Relaxed surfaces of VMnSb2Sn2 (F222)

Miller indices refer to the conventional cell with roughly a = 9.4 Å, b = 9.4 Å, c = 5.6 Å. A slab's termination, or an adsorbate's site, needn't be the most stable one. Unless it was free, the lattice is the bulk crystal's, which may come from another functional.

A (010) slab (2 Mn, 4 Sb, 4 Sn and 2 V atoms, net moment 3.9 μB), relaxed in r2SCAN+rVV10 with the first 6 atoms held:
12
Lattice="5.5883 0 0 2.7941 4.7994 0 0 0 22.2384" pbc="T T F"
Sn 1.397 2.4 5.815
Mn 2.794 0 6.819
V 0 0 6.902
Sn 4.191 2.4 7.17
Sb 1.397 0.895 9.128
Sb 6.985 3.904 9.128
Sn 4.191 2.4 10.512
Mn 0 0 11.39
V 2.794 0 11.354
Sn 1.397 2.4 12.14
Sb 4.19 0.879 13.61
Sb 4.193 3.92 13.61

A (010) slab with H added as an adsorbate (1 H, 2 Mn, 4 Sb, 4 Sn and 2 V atoms, net moment 4.4 μB), relaxed in r2SCAN+rVV10 with the first 6 atoms held:
13
Lattice="2.7941 4.7994 0 -2.7941 4.7994 0 0 0 22.2384" pbc="T T F"
Sb -1.413 3.916 6.08
Sb 1.413 5.683 6.08
Sn 1.397 2.4 7.564
Mn 0 0 8.32
V 0 4.799 8.32
Sn -1.397 2.4 9.128
Sb 1.412 3.884 10.568
Sb -1.405 5.713 10.603
Sn -1.385 2.469 12.365
V 2.724 4.803 12.824
Mn 0.064 4.804 12.905
Sn -1.407 7.101 13.786
H 1.447 5.164 13.991

A (010) slab (2 Mn, 4 Sb, 4 Sn and 2 V atoms, net moment 4 μB), relaxed in r2SCAN+rVV10 with the first 6 atoms held:
12
Lattice="2.7941 4.7994 0 -2.7941 4.7994 0 0 0 22.2384" pbc="T T F"
Sb -1.413 3.916 6.08
Sb 1.413 5.683 6.08
Sn 1.397 2.4 7.564
Mn 0 0 8.32
V 0 4.799 8.32
Sn -1.397 2.4 9.128
Sb 1.394 3.869 10.56
Sb -1.397 5.72 10.564
Sn 1.394 7.188 12.519
V -0.004 9.587 12.785
Mn -0.005 4.787 12.88
Sn -1.4 7.187 13.888
